Relaxed structures: R-3m RbSmSe2(10-14) on Pn-3m Cu2O(110)

2 cells of RbSmSe2(10-14) on 3 of Cu2O(110), with [1-210] along [001]; the film is strained by −1.1% and −3.6% in the plane and +1.1% along its normal. The learned potential PET-MAD placed the film on the substrate, for up to three pairs of terminations. DFT then relaxed up to 6 Å on each side of the interface, with the rest of the substrate held and the rest of the film rigid, and the same atoms of each slab alone.

The interface (96 Cu, 48 O, 12 Rb, 24 Se and 12 Sm atoms), relaxed in r2SCAN+rVV10:
192
Lattice="4.2398 0 0 0 17.9879 0 0 0 53.76" pbc="T T F"
Cu 1.817 3.002 6.594
Cu 1.817 8.998 6.594
Cu 1.817 14.994 6.594
O 0.049 3.002 7.247
O 0.049 8.998 7.247
O 0.049 14.994 7.247
O 2.245 0.005 7.276
O 2.245 6.001 7.276
O 2.245 11.997 7.276
Cu 3.363 1.411 7.405
Cu 3.365 4.595 7.409
Cu 3.363 7.407 7.405
Cu 3.365 10.591 7.409
Cu 3.363 13.403 7.405
Cu 3.365 16.587 7.409
Cu 1.143 0.005 8.723
Cu 1.143 6.001 8.723
Cu 1.143 11.997 8.723
Cu 0.923 2.997 8.91
Cu 0.923 8.993 8.91
Cu 0.923 14.989 8.91
O 0.05 0.005 10.223
O 0.05 6.001 10.223
O 0.05 11.997 10.223
Cu 3.24 1.518 10.266
O 2.153 3.004 10.29
Cu 3.244 4.486 10.261
Cu 3.24 7.514 10.266
O 2.153 9 10.29
Cu 3.244 10.482 10.261
Cu 3.24 13.51 10.266
O 2.153 14.996 10.29
Cu 3.244 16.478 10.261
Cu 1.06 0 11.745
Cu 1.06 2.998 11.745
Cu 1.06 5.996 11.745
Cu 1.06 8.994 11.745
Cu 1.06 11.992 11.745
Cu 1.06 14.99 11.745
O 2.12 0 13.244
Cu 3.18 1.499 13.244
O 0 2.998 13.244
Cu 3.18 4.497 13.244
O 2.12 5.996 13.244
Cu 3.18 7.495 13.244
O 0 8.994 13.244
Cu 3.18 10.493 13.244
O 2.12 11.992 13.244
Cu 3.18 13.491 13.244
O 0 14.99 13.244
Cu 3.18 16.489 13.244
Cu 1.06 0 14.743
Cu 1.06 2.998 14.743
Cu 1.06 5.996 14.743
Cu 1.06 8.994 14.743
Cu 1.06 11.992 14.743
Cu 1.06 14.99 14.743
O 0 0 16.242
Cu 3.18 1.499 16.242
O 2.12 2.998 16.242
Cu 3.18 4.497 16.242
O 0 5.996 16.242
Cu 3.18 7.495 16.242
O 2.12 8.994 16.242
Cu 3.18 10.493 16.242
O 0 11.992 16.242
Cu 3.18 13.491 16.242
O 2.12 14.99 16.242
Cu 3.18 16.489 16.242
Cu 1.06 0 17.741
Cu 1.06 2.998 17.741
Cu 1.06 5.996 17.741
Cu 1.06 8.994 17.741
Cu 1.06 11.992 17.741
Cu 1.06 14.99 17.741
O 2.12 0 19.24
Cu 3.18 1.499 19.24
O 0 2.998 19.24
Cu 3.18 4.497 19.24
O 2.12 5.996 19.24
Cu 3.18 7.495 19.24
O 0 8.994 19.24
Cu 3.18 10.493 19.24
O 2.12 11.992 19.24
Cu 3.18 13.491 19.24
O 0 14.99 19.24
Cu 3.18 16.489 19.24
Cu 1.06 0 20.739
Cu 1.06 2.998 20.739
Cu 1.06 5.996 20.739
Cu 1.06 8.994 20.739
Cu 1.06 11.992 20.739
Cu 1.06 14.99 20.739
O 0 0 22.238
Cu 3.18 1.499 22.238
O 2.12 2.998 22.238
Cu 3.18 4.497 22.238
O 0 5.996 22.238
Cu 3.18 7.495 22.238
O 2.12 8.994 22.238
Cu 3.18 10.493 22.238
O 0 11.992 22.238
Cu 3.18 13.491 22.238
O 2.12 14.99 22.238
Cu 3.18 16.489 22.238
Cu 1.06 0 23.737
Cu 1.06 2.998 23.737
Cu 1.06 5.996 23.737
Cu 1.06 8.994 23.737
Cu 1.06 11.992 23.737
Cu 1.06 14.99 23.737
Cu 3.267 4.453 25.044
O 2.374 6.071 25.008
Cu 3.122 13.524 24.991
O 3.942 15.169 24.97
O 2.292 11.884 25.095
O 4.172 2.858 25.184
Cu 3.443 7.554 25.182
Cu 3.407 10.435 25.239
Cu 2.869 16.654 25.191
Cu 2.947 1.489 25.341
O 0.305 9.011 25.44
O 1.741 0.097 25.472
Cu 1.147 5.98 26.37
Cu 0.871 15.139 26.371
Cu 1.168 11.957 26.533
Cu 0.854 2.968 26.789
Cu 1.265 9.031 27.047
Cu 0.738 0.248 27.083
O 4.043 5.926 27.607
O 2.193 15.103 27.615
Cu 3.231 13.623 27.709
Cu 2.866 4.526 27.784
Cu 3.101 7.471 27.933
O 4.202 12.1 27.898
Cu 3.15 10.575 28.035
Cu 3.172 16.639 27.967
Cu 2.833 1.671 28.254
O 1.799 3.175 28.328
O 3.889 0.198 28.649
O 2.343 9.017 28.61
Cu 0.939 6.361 29.029
Cu 1.154 15.499 29.11
Cu 0.961 11.439 29.31
Sm 3.278 8.794 30.831
Rb 3.306 4.194 30.977
Sm 3.337 17.923 30.958
Se 1.225 6.847 31.19
Rb 3.256 13.384 31.257
Se 1.106 15.889 31.29
Se 1.197 1.786 31.417
Se 1.22 10.773 31.415
Se 3.29 8.769 33.924
Se 3.295 17.743 34.062
Sm 1.176 1.701 34.305
Rb 1.169 6.202 34.412
Sm 1.169 10.682 34.388
Rb 1.172 15.251 34.471
Se 3.293 3.693 34.551
Se 3.291 12.662 34.561
Se 1.172 1.681 37.294
Se 1.172 10.675 37.294
Sm 3.29 3.563 37.498
Rb 3.291 8.062 37.5
Sm 3.29 12.557 37.498
Rb 3.291 17.056 37.5
Se 1.17 5.449 37.707
Se 1.17 14.443 37.707
Se 3.292 3.581 40.477
Se 3.292 12.575 40.477
Rb 1.171 0.968 40.684
Sm 1.17 5.463 40.681
Rb 1.171 9.962 40.684
Sm 1.17 14.457 40.681
Se 3.289 7.349 40.89
Se 3.289 16.343 40.89
Se 1.172 5.376 43.587
Se 1.172 14.37 43.587
Rb 3.293 2.842 43.84
Sm 3.29 7.26 43.803
Rb 3.293 11.836 43.84
Sm 3.29 16.253 43.803
Se 1.169 0.24 43.917
Se 1.169 9.234 43.917
Sm 1.167 0.277 46.674
Se 3.292 7.297 46.682
Sm 1.167 9.271 46.674
Se 3.292 16.291 46.682
Se 3.289 2.046 47.185
Rb 1.175 4.701 47.199
Se 3.289 11.04 47.185
Rb 1.175 13.695 47.199

The strained slab of R-3m RbSmSe2(10-14) alone (12 Rb, 24 Se and 12 Sm atoms), relaxed in r2SCAN+rVV10:
48
Lattice="4.2398 0 0 0 17.9879 0 0 0 30.24" pbc="T T F"
Rb 3.08 4.381 6.931
Rb 3.079 13.375 6.931
Se 0.96 6.979 6.956
Se 0.96 15.973 6.958
Se 0.96 1.829 7.431
Sm 3.079 8.809 7.447
Se 0.96 10.823 7.431
Sm 3.079 17.802 7.448
Rb 0.959 6.286 10.348
Se 3.079 8.842 10.253
Se 3.079 17.836 10.253
Sm 0.96 1.867 10.361
Sm 0.959 10.861 10.361
Rb 0.96 15.281 10.351
Se 3.079 3.796 10.563
Se 3.079 12.79 10.563
Se 0.96 1.792 13.326
Se 0.96 10.786 13.326
Sm 3.079 3.674 13.53
Rb 3.079 8.173 13.532
Sm 3.079 12.668 13.53
Rb 3.079 17.167 13.532
Se 0.958 5.559 13.739
Se 0.958 14.553 13.739
Se 3.08 3.692 16.51
Se 3.08 12.686 16.51
Rb 0.959 1.079 16.716
Sm 0.959 5.574 16.714
Rb 0.959 10.073 16.716
Sm 0.959 14.568 16.714
Se 3.078 7.459 16.923
Se 3.078 16.453 16.923
Se 0.961 5.487 19.62
Se 0.961 14.481 19.62
Sm 3.078 7.37 19.836
Sm 3.078 16.364 19.836
Se 0.957 0.351 19.949
Rb 3.081 2.953 19.873
Se 0.957 9.345 19.949
Rb 3.081 11.947 19.873
Sm 0.956 0.387 22.706
Se 3.08 7.408 22.714
Sm 0.956 9.381 22.706
Se 3.08 16.402 22.714
Se 3.078 2.157 23.217
Rb 0.963 4.812 23.231
Se 3.078 11.151 23.217
Rb 0.963 13.806 23.231
